Relaxed point defects in Mo2Si3Ge (P4mm)

Each is one defect in a periodic cell, named by the atoms that it adds and removes. Nearby atoms may have rearranged, and its site needn't be the most stable one. Unless it was free, the lattice is the bulk crystal's, which may come from another functional.

One interstitial H atom (Ge4HMo8Si12), relaxed in r2SCAN with the lattice free:
25
Lattice="0 -6.4866 0 6.4961 6.4866 0 -16.2402 -16.2166 7.924" pbc="T T T"
Mo 0.002 -6.48 0.017
Mo 0.002 -3.216 0.017
Mo 3.25 -3.224 0.024
Mo 3.25 0.015 0.024
H 0.002 -4.848 0.875
Si -1.622 -8.091 1.305
Si -1.755 -4.848 1.343
Si 1.625 -1.604 1.305
Si 1.758 1.639 1.343
Si -3.247 -9.672 2.639
Si -3.247 -6.511 2.639
Si 0.002 -3.2 2.633
Si 0.002 -0.009 2.633
Mo -4.87 -11.334 3.905
Mo -4.872 -8.091 3.919
Mo -1.621 -8.091 3.919
Mo -1.623 -4.848 3.905
Si -9.743 -16.206 5.18
Si -9.743 -12.949 5.18
Si -6.495 -12.947 5.178
Si -6.495 -9.722 5.178
Ge -11.367 -17.821 6.591
Ge -11.377 -14.578 6.584
Ge -8.108 -14.578 6.584
Ge -8.118 -11.334 6.591
